Relaxed structures from a DFT study of the aqueous equilibrium [TaO(C2H4NO2)(OH)2(H2O)] ⇌ [TaO(C2H4NO2)(OH)3]⁻ + H⁺; ligand, in any protonation state: glycinate

They can include metastable forms and fragments. Learned potentials proposed many of the starting structures.

A dissolved species with 12 outer waters (2 C, 32 H, 1 N, 18 O and 1 Ta atoms, singlet), relaxed in B3LYP-D4 in a continuum of water:
54
pbc="F F F"
Ta 0.185 0.125 1.756
N 0.768 -1.973 2.535
C 0.35 -3.068 1.642
C -0.077 -2.523 0.291
O -0.151 -1.233 0.204
O -0.356 -3.286 -0.638
H 0.333 -2.087 3.457
H 1.78 -1.99 2.678
H 1.148 -3.81 1.498
H -0.519 -3.591 2.069
O 2.31 -0.13 0.905
O -1.472 0.032 2.45
O 0.043 1.663 0.593
O 1.125 0.788 3.317
H 0.794 2.008 0.036
H 2.867 0.674 1.081
H 2.09 0.829 3.388
H 2.326 -0.237 -0.081
O 0.04 -0.002 -3.167
H -0.493 -0.831 -3.179
H -0.507 0.628 -2.633
O -1.575 -2.184 -2.8
H -1.826 -2.877 -3.429
H -1.126 -2.643 -2.044
O -2.293 1.72 4.494
H -1.47 1.998 4.923
H -1.998 1.13 3.764
O 3.58 2.242 1.201
H 3.128 2.595 0.404
H 4.526 2.281 0.994
O 0.21 3.5 -2.943
H -0.533 2.974 -2.583
H 0.483 2.999 -3.745
O -1.572 1.665 -1.66
H -1.114 1.644 -0.79
H -2.289 0.982 -1.598
O 1.994 2.56 -1.061
H 2.234 1.682 -1.436
H 1.429 2.991 -1.75
O -3.365 -0.398 -1.567
H -2.812 -1.075 -2.015
H -3.421 -0.693 -0.627
O -1.768 -1.99 4.377
H -1.776 -1.571 5.25
H -1.755 -1.24 3.744
O 2.345 -0.103 -1.796
H 1.503 -0.164 -2.325
H 3.046 -0.482 -2.345
O 0.889 1.782 -5.063
H 0.61 1.026 -4.492
H 1.847 1.677 -5.166
O -3.534 -1.159 1.094
H -3.391 -2.113 1.19
H -2.791 -0.741 1.595

A dissolved species with 12 outer waters (2 C, 34 H, 1 N, 19 O and 1 Ta atoms, singlet), relaxed in B3LYP-D4 in a continuum of water:
57
pbc="F F F"
Ta -0.163 -0.571 -1.224
N 0.809 1.675 1.709
C 1.21 2.566 0.598
C 0.23 2.556 -0.565
O 0.178 3.534 -1.318
O -0.509 1.507 -0.717
H 0.439 0.756 1.368
H 1.632 1.455 2.31
H 2.179 2.226 0.206
H 1.328 3.588 0.978
O 0.228 -0.152 -3.09
O 0.083 -2.473 -1.478
O -0.23 -0.804 0.782
O -2.087 -0.577 -1.498
O 1.794 -0.138 -0.884
H 0.063 2.127 2.281
H 1.142 -0.141 -3.45
H -0.21 -3.151 -0.808
H 0.24 -1.527 1.25
H -2.731 0.166 -1.632
H 2.358 0.049 -1.651
O -2.568 -0.588 2.083
H -1.666 -0.657 1.664
H -2.422 -0.635 3.039
O -1.343 3.118 2.896
H -1.672 2.833 3.761
H -1.989 2.753 2.242
O -2.033 3.272 -3.016
H -1.238 3.385 -2.443
H -2.372 4.169 -3.156
O -2.844 1.895 0.917
H -2.907 1.026 1.379
H -2.054 1.78 0.351
O -0.823 -4.129 0.436
H -0.245 -3.751 1.13
H -1.67 -3.622 0.477
O 1.154 -2.864 2.069
H 1.977 -2.401 1.77
H 1.138 -2.774 3.033
O 3.135 -1.273 1.092
H 2.662 -0.847 0.314
H 3.972 -1.615 0.743
O -3.145 -2.594 0.209
H -3.128 -2.029 1.01
H -2.838 -1.971 -0.487
O -3.789 1.525 -1.765
H -3.2 2.183 -2.21
H -3.725 1.749 -0.814
O 2.379 -3.069 -2.889
H 3.016 -3.451 -2.267
H 1.563 -2.909 -2.353
O 3.195 0.762 2.942
H 3.113 0.377 3.827
H 3.249 -0.011 2.327
O 2.927 -0.473 -3.597
H 2.845 -1.444 -3.422
H 3.361 -0.39 -4.459

A dissolved species with 12 outer waters (2 C, 34 H, 1 N, 19 O and 1 Ta atoms, singlet), relaxed in B3LYP-D4 in a continuum of water:
57
pbc="F F F"
Ta 0.41 0.818 -1.322
N 0.752 2.165 2.265
C 1.682 3.133 1.648
C 1.234 3.587 0.263
O 1.54 4.715 -0.131
O 0.574 2.734 -0.442
H 0.551 1.365 1.62
H 1.182 1.747 3.114
H 2.664 2.649 1.532
H 1.797 4 2.31
O 0.16 1.594 -3.092
O 0.418 -0.975 -2.04
O 0.254 0.036 0.524
O -1.595 1.117 -1.121
O 2.39 0.894 -1.29
H -0.163 2.617 2.493
H -0.659 1.77 -3.575
H 0.427 -1.79 -1.47
H -0.606 -0.342 0.811
H -2.019 0.566 -0.429
H 2.908 1.68 -1.066
O 2.381 0.606 4.031
H 2.008 0.142 4.795
H 2.414 -0.071 3.309
O 3.951 -1.14 -0.303
H 3.397 -0.449 -0.742
H 3.808 -1.945 -0.823
O -2.538 -2.881 -0.933
H -2.459 -2.485 -1.844
H -3.24 -3.547 -0.983
O 0.188 -3.285 -0.686
H 0.488 -3.416 0.248
H -0.796 -3.294 -0.674
O -1.986 -1.709 -3.309
H -2.48 -0.86 -3.39
H -1.099 -1.431 -2.989
O -1.723 3.498 2.506
H -2.042 3.489 1.567
H -2.408 3.034 3.01
O 2.268 -1.127 1.896
H 2.981 -1.186 1.216
H 1.523 -0.698 1.398
O 1.171 -3.619 1.845
H 1.592 -2.728 1.96
H 0.495 -3.672 2.537
O -3.111 0.842 -3.322
H -4.044 0.927 -3.076
H -2.601 1.011 -2.484
O -2.36 -0.784 0.798
H -3.012 -0.778 1.513
H -2.541 -1.588 0.251
O -2.471 3.507 -0.129
H -2.146 2.661 -0.533
H -3.43 3.498 -0.265
O 1.48 -4.706 -2.652
H 0.997 -4.252 -1.921
H 1.448 -5.646 -2.423

A dissolved species (2 C, 7 H, 1 N, 6 O and 1 Ta atoms, charge -1, singlet), relaxed in B3LYP-D4 in a continuum of water:
17
pbc="F F F"
Ta 1.117 0.516 0.82
N -0.867 -0.704 0.013
C -1.318 -0.158 -1.275
C -0.188 0.571 -1.996
O 0.833 0.898 -1.273
O -0.292 0.849 -3.196
H -1.624 -0.67 0.699
H -0.629 -1.693 -0.089
H -2.106 0.591 -1.101
H -1.737 -0.925 -1.943
O 2.047 -1.162 0.285
O -0.278 1.883 1.198
O 0.796 -0.23 2.641
O 2.561 1.564 0.959
H 1.617 -2.015 0.137
H 1.296 -1.021 2.888
H -1.228 1.705 1.231

A dissolved species (2 C, 9 H, 1 N, 7 O and 1 Ta atoms, charge -1, singlet), relaxed in B3LYP-D4 in a continuum of water:
20
pbc="F F F"
Ta -0.299 -0.004 1.012
N 0.848 0.833 -0.878
C 0.535 0.186 -2.158
C -0.007 -1.21 -1.898
O -0.378 -1.432 -0.685
O -0.1 -2.038 -2.814
H 0.666 1.837 -0.919
H 1.844 0.738 -0.666
H -0.258 0.75 -2.673
H 1.402 0.138 -2.832
O 1.44 -0.925 1.38
O -1.037 0.499 2.828
O -1.842 0.818 0.076
O -1.218 -1.681 1.691
O 0.599 1.753 1.479
H 2.262 -0.417 1.345
H -1.6 -0.211 3.171
H -2.069 0.726 -0.859
H -1.212 -2.366 1.006
H 0.422 2.007 2.395

A dissolved species (2 C, 7 H, 1 N, 6 O and 1 Ta atoms, charge -1, singlet), relaxed in B3LYP-D4 in a continuum of water:
17
pbc="F F F"
Ta -0.825 0.701 -1.124
N 1.071 -0.142 0.227
C 0.575 -0.973 1.336
C -0.893 -0.692 1.645
O -1.392 -1.1 2.7
O -1.561 -0.056 0.74
H 1.585 0.663 0.591
H 0.01 2.376 0.781
H 1.165 -0.852 2.256
H 0.63 -2.035 1.051
O -2.37 1.191 -1.88
O 0.474 1.225 -2.517
O -0.492 2.353 -0.044
O -0.863 -1.215 -1.695
H -0.281 -1.906 -1.35
H 1.74 -0.669 -0.338
H 1.427 1.131 -2.38

A dissolved species (2 C, 7 H, 1 N, 6 O and 1 Ta atoms, charge -1, singlet), relaxed in B3LYP-D4 in a continuum of water:
17
pbc="F F F"
Ta -0.663 0.412 -1.01
N 1.298 0.193 0.272
C 1.135 -0.703 1.431
C -0.33 -0.837 1.843
O -0.613 -1.344 2.938
O -1.196 -0.434 0.984
H 2.071 -0.129 -0.314
H 1.553 1.132 0.588
H 1.729 -0.374 2.296
H 1.479 -1.712 1.16
O 0.242 1.085 -2.385
O -2.553 0.343 -1.571
O -0.834 2.112 0.065
O -0.283 -1.539 -1.359
H -2.82 0.619 -2.46
H -0.484 2.911 -0.352
H 0.269 -1.735 -2.128

A dissolved species (2 C, 9 H, 1 N, 7 O and 1 Ta atoms, charge -1, singlet), relaxed in B3LYP-D4 in a continuum of water:
20
pbc="F F F"
Ta 0.242 -1.948 -0.01
N -0.591 1.719 0.997
C 0.283 2.095 -0.139
C 0.148 1.134 -1.323
O 0.653 1.492 -2.402
O -0.458 0.034 -1.116
H -0.43 2.339 1.799
H -1.583 1.801 0.745
H 0.049 3.12 -0.456
H 1.326 2.07 0.209
O -0.185 -0.829 1.703
O 0.699 -2.456 -1.895
O 1.989 -0.955 0.148
O 0.642 -3.529 0.718
O -1.733 -2.257 -0.165
H -0.423 0.701 1.314
H 0.606 -1.753 -2.555
H -0.996 -1.117 2.148
H 2.045 -0.16 0.695
H -2.281 -1.499 -0.414

A dissolved species (2 C, 9 H, 1 N, 7 O and 1 Ta atoms, charge -1, singlet), relaxed in B3LYP-D4 in a continuum of water:
20
pbc="F F F"
Ta 0.223 -1.458 1.159
N -0.764 0.466 -1.709
C -0.304 1.818 -1.329
C 0.256 1.893 0.094
O 0.665 3.01 0.465
O 0.265 0.842 0.806
H -1.484 0.093 -1.058
H -1.136 0.454 -2.665
H 0.478 2.134 -2.034
H -1.144 2.522 -1.415
O 0.827 -1.507 -0.835
O -0.371 -0.813 2.966
O -1.626 -1.178 0.351
O 0.144 -3.2 1.52
O 2.173 -1.172 1.578
H 0.004 -0.257 -1.612
H -0.404 0.146 3.092
H 1.787 -1.505 -0.954
H -2.145 -1.981 0.203
H 2.556 -0.306 1.378

A dissolved species (2 C, 7 H, 1 N, 6 O and 1 Ta atoms, charge -1, singlet), relaxed in B3LYP-D4 in a continuum of water:
17
pbc="F F F"
Ta 0.312 -1.305 0.377
N 0.754 0.974 0.635
C 0.044 1.826 -0.337
C -1.198 1.133 -0.899
O -1.274 -0.133 -0.702
O -2.035 1.8 -1.527
H 0.484 1.228 1.588
H 1.762 1.139 0.572
H -0.242 2.795 0.097
H 0.706 2.029 -1.192
O 1.719 -1.805 1.349
O -0.916 -0.963 1.932
O -0.501 -3.024 -0.154
O 1.24 -0.966 -1.376
H -1.757 -0.518 1.756
H -1.283 -3.027 -0.726
H 2.183 -1.183 -1.392

A dissolved species (2 C, 9 H, 1 N, 7 O and 1 Ta atoms, charge -1, singlet), relaxed in B3LYP-D4 in a continuum of water:
20
pbc="F F F"
Ta 1.677 1.037 -0.022
N -1.522 -0.941 -1.042
C -1.513 -1.458 0.346
C -1.031 -0.412 1.354
O -1.205 -0.665 2.56
O -0.474 0.633 0.888
H -1.781 -1.682 -1.704
H -0.561 -0.546 -1.331
H -2.52 -1.805 0.614
H -0.829 -2.318 0.387
O 0.857 0.096 -1.7
O 3.28 1.515 -0.647
O 0.688 2.678 -0.615
O 1.999 1.656 1.86
O 2.005 -0.874 0.522
H 0.673 0.712 -2.424
H -0.277 2.66 -0.546
H -2.209 -0.185 -1.152
H 1.276 1.493 2.483
H 1.465 -1.592 0.168

A dissolved species (2 C, 9 H, 1 N, 7 O and 1 Ta atoms, charge -1, singlet), relaxed in B3LYP-D4 in a continuum of water:
20
pbc="F F F"
Ta 0.988 -0.689 1.006
N -0.564 -0.928 -0.745
C -0.465 -0.205 -2.028
C -0.914 1.259 -1.96
O -1.463 1.684 -0.898
O -0.74 1.939 -2.998
H -0.519 -1.932 -0.939
H -1.501 -0.785 -0.356
H 0.571 -0.239 -2.388
H -1.095 -0.692 -2.791
O 2.037 -2.01 0.457
O 1.815 -0.054 2.686
O -0.414 -1.805 1.884
O 1.723 0.773 -0.115
O -0.649 0.988 1.48
H 2.408 -0.637 3.182
H -1.218 -1.374 2.206
H 1.286 1.632 -0.185
H -0.274 1.773 1.91
H -1.012 1.303 0.593

A dissolved species (2 C, 7 H, 1 N, 6 O and 1 Ta atoms, charge -1, singlet), relaxed in B3LYP-D4 in a continuum of water:
17
pbc="F F F"
Ta 0.339 -1.263 0.252
N 0.668 1.034 0.62
C -0.085 1.894 -0.312
C -1.291 1.164 -0.902
O -1.302 -0.111 -0.762
O -2.163 1.814 -1.5
H 0.382 1.226 1.583
H 1.665 1.255 0.573
H -0.417 2.828 0.163
H 0.564 2.166 -1.158
O 1.77 -1.666 1.233
O -0.919 -1.084 1.807
O -0.395 -2.982 -0.395
O 1.223 -0.832 -1.496
H -1.798 -0.717 1.639
H -0.422 -3.755 0.187
H 2.181 -0.971 -1.531

A dissolved species (2 C, 7 H, 1 N, 6 O and 1 Ta atoms, charge -1, singlet), relaxed in B3LYP-D4 in a continuum of water:
17
pbc="F F F"
Ta 0.561 -0.911 -0.701
N -1.179 0.593 -0.209
C -0.871 1.49 0.92
C 0.223 0.915 1.82
O 0.902 -0.059 1.331
O 0.423 1.421 2.934
H -2.006 0.031 0.007
H -1.417 1.142 -1.038
H -1.76 1.715 1.525
H -0.487 2.445 0.53
O 2.21 -1.982 -0.549
O -0.145 -1.288 -2.289
O -0.586 -2.153 0.403
O 1.489 0.807 -1.21
H 2.487 -2.576 -1.261
H -1.21 -2.701 -0.094
H 1.367 1.11 -2.12

A dissolved species (2 C, 9 H, 1 N, 7 O and 1 Ta atoms, charge -1, singlet), relaxed in B3LYP-D4 in a continuum of water:
20
pbc="F F F"
Ta -0.58 0.301 0.84
N 1.436 -0.209 -0.278
C 1.306 -0.462 -1.717
C -0.094 -0.972 -2.012
O -0.365 -1.504 -3.097
O -0.951 -0.778 -1.071
H 2.099 0.546 -0.094
H 1.811 -1.034 0.196
H 1.43 0.484 -2.268
H 2.056 -1.171 -2.096
O -2.585 0.324 0.527
O 0.992 0.961 1.942
O -1.382 0.951 2.582
O -0.459 1.918 -0.32
O -0.4 -1.571 1.484
H -2.788 -0.052 -0.342
H 0.696 1.342 2.781
H -2.348 0.894 2.551
H 0.39 2.349 -0.49
H -0.267 -2.316 0.882

A dissolved species (2 C, 9 H, 1 N, 7 O and 1 Ta atoms, charge -1, singlet), relaxed in B3LYP-D4 in a continuum of water:
20
pbc="F F F"
Ta 0.392 -1.053 -1.309
N -0.635 1.634 1.182
C 0.363 1.101 2.138
C 0.67 -0.377 1.902
O 1.388 -0.952 2.729
O 0.154 -0.927 0.867
H -0.294 1.48 0.174
H -1.544 1.166 1.284
H 1.293 1.675 2.016
H 0.002 1.243 3.165
O 0.354 1.023 -1.215
O 2.183 -1.18 -1.118
O -1.699 -0.751 -1.338
O -0.072 -2.988 -1.086
O 0.452 -1.08 -3.295
H -0.787 2.638 1.334
H 1.236 1.42 -1.266
H -2.038 0.153 -1.379
H -1.011 -3.222 -1.054
H -0.409 -1 -3.731

A dissolved species (2 C, 7 H, 1 N, 6 O and 1 Ta atoms, charge -1, singlet), relaxed in B3LYP-D4 in a continuum of water:
17
pbc="F F F"
Ta 0.032 0.519 -1.166
N 0.369 -1.235 0.367
C 0.125 -0.839 1.766
C -0.762 0.403 1.86
O -0.908 1.076 0.776
O -1.258 0.716 2.953
H -0.267 -1.989 0.1
H 1.314 -1.612 0.27
H 1.082 -0.577 2.243
H -0.324 -1.652 2.354
O 1.651 1.252 -0.21
O 0.888 -0.361 -2.452
O -0.527 2.241 -1.949
O -1.762 -0.387 -1.366
H 2.511 1.015 -0.585
H -0.329 2.457 -2.871
H -1.834 -1.027 -2.089
